Relaxed crystal structures

Ac2IrBr (R-3m), relaxed in r2SCAN:
{"group": "R-3m", "cell": {"a": 4.351, "c": 24.62}, "sites": [["Ac", "6c", 0, 0, 0.2687], ["Ir", "3a", 0, 0, 0], ["Br", "3b", 0, 0, 0.5]]}
